Relaxed structures from a DFT study of these cases:
- an inhibitor layer of pyridine (bound by pyridine → C5H4N* + ½ H2) on bare Pt(111)
- a full inhibitor layer of pyridine (bound by pyridine → C5H4N* + ½ H2) on bare Pt(111)

They can include metastable forms and reference structures, such as a clean host or a free molecule. Learned potentials proposed many of the starting structures, and made any amorphous part.

A slab (C30H24N6Pt100), relaxed in r2SCAN+rVV10 with the first 50 atoms held:
160
Lattice="13.878 0 0 -6.939 12.0187 0 0 0 25" pbc="T T F"
Pt 0 1.602 6
Pt 2.776 1.602 6
Pt 5.551 1.602 6
Pt 8.327 1.602 6
Pt 11.102 1.602 6
Pt -1.388 4.006 6
Pt 1.388 4.006 6
Pt 4.163 4.006 6
Pt 6.939 4.006 6
Pt 9.715 4.006 6
Pt -2.776 6.41 6
Pt 0 6.41 6
Pt 2.776 6.41 6
Pt 5.551 6.41 6
Pt 8.327 6.41 6
Pt -4.163 8.814 6
Pt -1.388 8.814 6
Pt 1.388 8.814 6
Pt 4.163 8.814 6
Pt 6.939 8.814 6
Pt -5.551 11.217 6
Pt -2.776 11.217 6
Pt 0 11.217 6
Pt 2.776 11.217 6
Pt 5.551 11.217 6
Pt 1.388 0.801 8.266
Pt 4.163 0.801 8.266
Pt 6.939 0.801 8.266
Pt 9.715 0.801 8.266
Pt 12.49 0.801 8.266
Pt 0 3.205 8.266
Pt 2.776 3.205 8.266
Pt 5.551 3.205 8.266
Pt 8.327 3.205 8.266
Pt 11.102 3.205 8.266
Pt -1.388 5.609 8.266
Pt 1.388 5.609 8.266
Pt 4.163 5.609 8.266
Pt 6.939 5.609 8.266
Pt 9.715 5.609 8.266
Pt -2.776 8.012 8.266
Pt 0 8.012 8.266
Pt 2.776 8.012 8.266
Pt 5.551 8.012 8.266
Pt 8.327 8.012 8.266
Pt -4.163 10.416 8.266
Pt -1.388 10.416 8.266
Pt 1.388 10.416 8.266
Pt 4.163 10.416 8.266
Pt 6.939 10.416 8.266
Pt 8.327 0.013 10.498
Pt 11.123 0.003 10.542
Pt 1.397 2.399 10.503
Pt 4.196 2.41 10.525
Pt 9.717 2.397 10.52
Pt -2.769 4.806 10.485
Pt 0.019 4.83 10.521
Pt 2.82 4.797 10.515
Pt 8.321 4.818 10.514
Pt -1.373 7.18 10.506
Pt 1.42 7.186 10.513
Pt 6.941 7.184 10.514
Pt -5.518 9.629 10.507
Pt -2.777 9.624 10.484
Pt 0.034 9.601 10.492
Pt 5.544 9.613 10.495
Pt -1.399 12.004 10.529
Pt 6.926 12.009 10.546
Pt 2.805 0.052 10.596
Pt 6.986 2.417 10.613
Pt 12.472 2.391 10.559
Pt 5.549 4.782 10.59
Pt 4.221 7.214 10.579
Pt 9.692 7.229 10.579
Pt 2.775 9.555 10.57
Pt 1.369 4.03 12.744
Pt 9.754 4.041 12.733
Pt -1.375 8.778 12.671
Pt 6.995 8.835 12.696
Pt 2.782 11.183 12.722
Pt 5.58 1.514 12.796
Pt 0.05 1.637 12.812
Pt -1.35 4.033 12.799
Pt -2.762 6.376 12.79
Pt 2.85 6.378 12.765
Pt -5.549 11.22 12.787
Pt 0.018 11.174 12.769
Pt 2.8 1.532 12.888
Pt 8.374 1.514 12.949
Pt 11.168 1.673 12.881
Pt 6.984 3.832 12.887
Pt 4.176 3.984 12.917
Pt 0.029 6.402 12.924
Pt 5.604 6.434 12.93
Pt 8.339 6.429 12.902
Pt -4.12 8.771 12.889
Pt 1.431 8.803 12.873
Pt -2.74 11.171 12.944
Pt 5.607 11.238 12.871
Pt 4.204 8.812 12.952
C 7.036 6.048 14.487
C 9.129 1.327 14.749
C 3.577 3.499 14.724
N 7.01 4.69 14.719
C 0.279 7.079 14.748
N 10.455 1.6 14.794
N 2.969 2.29 14.78
N 0.905 8.279 14.778
N -3.665 9.332 14.805
C 4.614 9.423 14.768
C -2.996 10.508 14.771
N 5.35 10.562 14.79
H 7.035 7.964 15.475
C 7.015 6.892 15.631
H 1.989 0.818 15.83
H 4.137 5.236 15.847
H -4.356 7.689 15.838
H 1.571 9.936 15.806
H 6.505 11.925 15.804
H 7.428 0.716 15.897
C 8.471 1.007 15.943
C 11.128 1.707 15.944
C 2.454 1.793 15.911
H 12.172 1.983 15.854
C 6.956 4.155 15.935
C 3.668 4.262 15.896
H -0.634 5.542 15.927
C -3.848 8.641 15.937
C 1.086 8.972 15.909
C 5.885 11.044 15.917
H -2.012 12.007 15.94
H 6.92 3.074 15.977
C -0.145 6.507 15.953
H 3.732 7.879 15.961
C 4.325 8.784 15.979
C -2.531 11.057 15.971
C 6.978 6.345 16.897
C 9.162 1.08 17.143
C 2.527 2.51 17.091
C 3.14 3.764 17.075
C 6.95 4.955 17.065
C 0.055 7.2 17.136
C 0.667 8.454 17.12
C -3.39 9.139 17.143
C 5.647 10.43 17.133
C 10.501 1.465 17.152
C 4.836 9.297 17.161
C -2.732 10.367 17.156
H 6.967 7.001 17.761
H 2.104 2.096 17.996
H 3.196 4.354 17.983
H 6.914 4.498 18.045
H -3.54 8.563 18.048
H 0.819 9.025 18.026
H 6.085 10.84 18.035
H 8.655 0.849 18.074
H 11.061 1.553 18.074
H -0.277 6.769 18.075
H 4.626 8.798 18.101
H -2.363 10.779 18.09
